Relaxed crystal structures

Fe3InSnS2 (R-3m), relaxed in r2SCAN:
{"group": "R-3m", "cell": {"a": 5.435, "c": 13.907}, "sites": [["Fe", "9d", 0.5, 0, 0.5], ["In", "3a", 0, 0, 0], ["Sn", "3b", 0, 0, 0.5], ["S", "6c", 0, 0, 0.282]]}

LuFe4Ge2 (Pnnm), relaxed in PBE:
{"group": "Pnnm", "cell": {"a": 6.877, "b": 7.43, "c": 3.891}, "sites": [["Lu", "2a", 0, 0, 0], ["Fe", "4g", 0.1448, 0.3972, 0], ["Fe", "4g", 0.4225, 0.1463, 0], ["Ge", "4g", 0.2704, 0.703, 0]]}

Mn3Fe2Ga2 (I4/mmm), relaxed in r2SCAN:
{"group": "I4/mmm", "cell": {"a": 3.095, "c": 19.52}, "sites": [["Mn", "2a", 0, 0, 0], ["Ga", "4e", 0, 0, 0.4216], ["Fe", "4e", 0, 0, 0.14], ["Mn", "4e", 0, 0, 0.2852]]}

Mn3Fe2B2 (C2/c), relaxed in r2SCAN:
{"group": "C2/c", "cell": {"a": 11.611, "b": 4.498, "c": 5.609, "beta": 98.21}, "sites": [["Mn", "8f", 0.0991, 0.1171, 0.4271], ["Fe", "8f", 0.2184, 0.6075, 0.3166], ["Mn", "4e", 0, 0.6056, 0.25], ["B", "8f", 0.11, 0.3283, 0.0808]]}

Mn3Fe2B2 (C2/c), relaxed in r2SCAN:
{"group": "C2/c", "cell": {"a": 11.459, "b": 4.763, "c": 5.428, "beta": 96.26}, "sites": [["Fe", "8f", 0.0848, 0.0909, 0.4148], ["Mn", "8f", 0.2229, 0.5674, 0.3256], ["Mn", "4e", 0, 0.5838, 0.25], ["B", "8f", 0.1051, 0.2967, 0.0829]]}

Mn3Fe2B2 (Amm2), relaxed in r2SCAN:
{"group": "Amm2", "cell": {"a": 2.938, "b": 2.931, "c": 16.393}, "sites": [["Mn", "2a", 0, 0, 0], ["Fe", "2b", 0.5, 0, 0.5868], ["Fe", "2a", 0, 0, 0.168], ["Mn", "2b", 0.5, 0, 0.7606], ["B", "2a", 0, 0, 0.3012], ["B", "2a", 0, 0, 0.863], ["Mn", "2b", 0.5, 0, 0.3999]]}

Mn3Fe2B2 (Amm2), relaxed in PBE:
{"group": "Amm2", "cell": {"a": 2.879, "b": 2.903, "c": 16.132}, "sites": [["Mn", "2a", 0, 0, 0], ["Fe", "2b", 0.5, 0, 0.5838], ["Fe", "2a", 0, 0, 0.1677], ["Mn", "2b", 0.5, 0, 0.7641], ["B", "2a", 0, 0, 0.3021], ["B", "2a", 0, 0, 0.8654], ["Mn", "2b", 0.5, 0, 0.4028]]}

Mn3Fe2B2 (Amm2), relaxed in r2SCAN:
{"group": "Amm2", "cell": {"a": 2.923, "b": 2.922, "c": 16.644}, "sites": [["Mn", "2a", 0, 0, 0], ["Mn", "2b", 0.5, 0, 0.5856], ["Fe", "2a", 0, 0, 0.1753], ["Fe", "2b", 0.5, 0, 0.7632], ["B", "2a", 0, 0, 0.3042], ["B", "2a", 0, 0, 0.865], ["Mn", "2b", 0.5, 0, 0.3998]]}

Mn5Fe6Cu3 (P4mm), relaxed in r2SCAN:
{"group": "P4mm", "cell": {"a": 2.614, "c": 26.231}, "sites": [["Cu", "1a", 0, 0, 0], ["Cu", "1b", 0.5, 0.5, 0.0651], ["Cu", "1a", 0, 0, 0.1303], ["Fe", "1b", 0.5, 0.5, 0.1988], ["Mn", "1a", 0, 0, 0.2711], ["Fe", "1b", 0.5, 0.5, 0.3428], ["Mn", "1a", 0, 0, 0.4164], ["Fe", "1b", 0.5, 0.5, 0.4889], ["Mn", "1a", 0, 0, 0.5615], ["Mn", "1b", 0.5, 0.5, 0.6386], ["Fe", "1a", 0, 0, 0.712], ["Mn", "1b", 0.5, 0.5, 0.787], ["Fe", "1a", 0, 0, 0.8605], ["Fe", "1b", 0.5, 0.5, 0.9315]]}
